Relaxed structures: MgY3N

In MgY3N, every Mg atom was replaced by Cu, Zn or Cd. Each began in the structure of MgY3N, and the atoms and the lattice relaxed within its symmetry.

MgY3N (Pm-3m), relaxed in TM (VASP):
{"group": "Pm-3m", "cell": {"a": 4.858}, "sites": [["Mg", "1a", 0, 0, 0], ["N", "1b", 0.5, 0.5, 0.5], ["Y", "3c", 0, 0.5, 0.5]]}

MgY3N (Pm-3m), relaxed in HSE06 (our DFT code):
{"group": "Pm-3m", "cell": {"a": 4.88}, "sites": [["Mg", "1a", 0, 0, 0], ["N", "1b", 0.5, 0.5, 0.5], ["Y", "3c", 0, 0.5, 0.5]]}

MgY3N (Pm-3m), relaxed in HSEsol (our DFT code):
{"group": "Pm-3m", "cell": {"a": 4.841}, "sites": [["Mg", "1a", 0, 0, 0], ["N", "1b", 0.5, 0.5, 0.5], ["Y", "3c", 0, 0.5, 0.5]]}

CuY3N (Pm-3m), unstable to distortion according to a learned potential, relaxed in LDA (VASP):
{"group": "Pm-3m", "cell": {"a": 4.642}, "sites": [["Cu", "1a", 0, 0, 0], ["N", "1b", 0.5, 0.5, 0.5], ["Y", "3c", 0, 0.5, 0.5]]}

CuY3N (Pm-3m), unstable to distortion according to a learned potential, relaxed in r2SCAN (our DFT code):
{"group": "Pm-3m", "cell": {"a": 4.735}, "sites": [["Cu", "1a", 0, 0, 0], ["N", "1b", 0.5, 0.5, 0.5], ["Y", "3c", 0, 0.5, 0.5]]}

CuY3N (Pm-3m), unstable to distortion according to a learned potential, relaxed in TM (VASP):
{"group": "Pm-3m", "cell": {"a": 4.718}, "sites": [["Cu", "1a", 0, 0, 0], ["N", "1b", 0.5, 0.5, 0.5], ["Y", "3c", 0, 0.5, 0.5]]}

CuY3N (Pm-3m), unstable to distortion according to a learned potential, relaxed in HSE06 (our DFT code):
{"group": "Pm-3m", "cell": {"a": 4.748}, "sites": [["Cu", "1a", 0, 0, 0], ["N", "1b", 0.5, 0.5, 0.5], ["Y", "3c", 0, 0.5, 0.5]]}

CuY3N (Pm-3m), unstable to distortion according to a learned potential, relaxed in HSEsol (our DFT code):
{"group": "Pm-3m", "cell": {"a": 4.704}, "sites": [["Cu", "1a", 0, 0, 0], ["N", "1b", 0.5, 0.5, 0.5], ["Y", "3c", 0, 0.5, 0.5]]}

ZnY3N (Pm-3m), unstable to distortion according to a learned potential, relaxed in LDA (VASP):
{"group": "Pm-3m", "cell": {"a": 4.668}, "sites": [["N", "1b", 0.5, 0.5, 0.5], ["Y", "3c", 0, 0.5, 0.5], ["Zn", "1a", 0, 0, 0]]}

ZnY3N (Pm-3m), unstable to distortion according to a learned potential, relaxed in TM (VASP):
{"group": "Pm-3m", "cell": {"a": 4.748}, "sites": [["N", "1b", 0.5, 0.5, 0.5], ["Y", "3c", 0, 0.5, 0.5], ["Zn", "1a", 0, 0, 0]]}

ZnY3N (Pm-3m), unstable to distortion according to a learned potential, relaxed in HSE06 (our DFT code):
{"group": "Pm-3m", "cell": {"a": 4.773}, "sites": [["N", "1b", 0.5, 0.5, 0.5], ["Y", "3c", 0, 0.5, 0.5], ["Zn", "1a", 0, 0, 0]]}

ZnY3N (Pm-3m), unstable to distortion according to a learned potential, relaxed in HSEsol (our DFT code):
{"group": "Pm-3m", "cell": {"a": 4.731}, "sites": [["N", "1b", 0.5, 0.5, 0.5], ["Y", "3c", 0, 0.5, 0.5], ["Zn", "1a", 0, 0, 0]]}

CdY3N (Pm-3m), relaxed in LDA (VASP):
{"group": "Pm-3m", "cell": {"a": 4.721}, "sites": [["Cd", "1a", 0, 0, 0], ["N", "1b", 0.5, 0.5, 0.5], ["Y", "3c", 0, 0.5, 0.5]]}

CdY3N (Pm-3m), relaxed in r2SCAN (our DFT code):
{"group": "Pm-3m", "cell": {"a": 4.823}, "sites": [["Cd", "1a", 0, 0, 0], ["N", "1b", 0.5, 0.5, 0.5], ["Y", "3c", 0, 0.5, 0.5]]}

CdY3N (Pm-3m), relaxed in TM (VASP):
{"group": "Pm-3m", "cell": {"a": 4.804}, "sites": [["Cd", "1a", 0, 0, 0], ["N", "1b", 0.5, 0.5, 0.5], ["Y", "3c", 0, 0.5, 0.5]]}

CdY3N (Pm-3m), relaxed in HSE06 (our DFT code):
{"group": "Pm-3m", "cell": {"a": 4.824}, "sites": [["Cd", "1a", 0, 0, 0], ["N", "1b", 0.5, 0.5, 0.5], ["Y", "3c", 0, 0.5, 0.5]]}

CdY3N (Pm-3m), relaxed in HSEsol (our DFT code):
{"group": "Pm-3m", "cell": {"a": 4.782}, "sites": [["Cd", "1a", 0, 0, 0], ["N", "1b", 0.5, 0.5, 0.5], ["Y", "3c", 0, 0.5, 0.5]]}

ZnY3N (Pm-3m), held on the lattice of MgY3N, relaxed in PBEsol (our DFT code):
{"group": "Pm-3m", "cell": {"a": 4.823}, "sites": [["N", "1b", 0.5, 0.5, 0.5], ["Y", "3c", 0, 0.5, 0.5], ["Zn", "1a", 0, 0, 0]]}

ZnY3N (Pm-3m), held on the lattice of MgY3N, relaxed in LDA (VASP):
{"group": "Pm-3m", "cell": {"a": 4.774}, "sites": [["N", "1b", 0.5, 0.5, 0.5], ["Y", "3c", 0, 0.5, 0.5], ["Zn", "1a", 0, 0, 0]]}

ZnY3N (Pm-3m), held on the lattice of MgY3N, relaxed in r2SCAN (our DFT code):
{"group": "Pm-3m", "cell": {"a": 4.88}, "sites": [["N", "1b", 0.5, 0.5, 0.5], ["Y", "3c", 0, 0.5, 0.5], ["Zn", "1a", 0, 0, 0]]}

ZnY3N (Pm-3m), held on the lattice of MgY3N, relaxed in TM (VASP):
{"group": "Pm-3m", "cell": {"a": 4.858}, "sites": [["N", "1b", 0.5, 0.5, 0.5], ["Y", "3c", 0, 0.5, 0.5], ["Zn", "1a", 0, 0, 0]]}

ZnY3N (Pm-3m), held on the lattice of MgY3N, relaxed in HSE06 (our DFT code):
{"group": "Pm-3m", "cell": {"a": 4.88}, "sites": [["N", "1b", 0.5, 0.5, 0.5], ["Y", "3c", 0, 0.5, 0.5], ["Zn", "1a", 0, 0, 0]]}

ZnY3N (Pm-3m), held on the lattice of MgY3N, relaxed in HSEsol (our DFT code):
{"group": "Pm-3m", "cell": {"a": 4.841}, "sites": [["N", "1b", 0.5, 0.5, 0.5], ["Y", "3c", 0, 0.5, 0.5], ["Zn", "1a", 0, 0, 0]]}
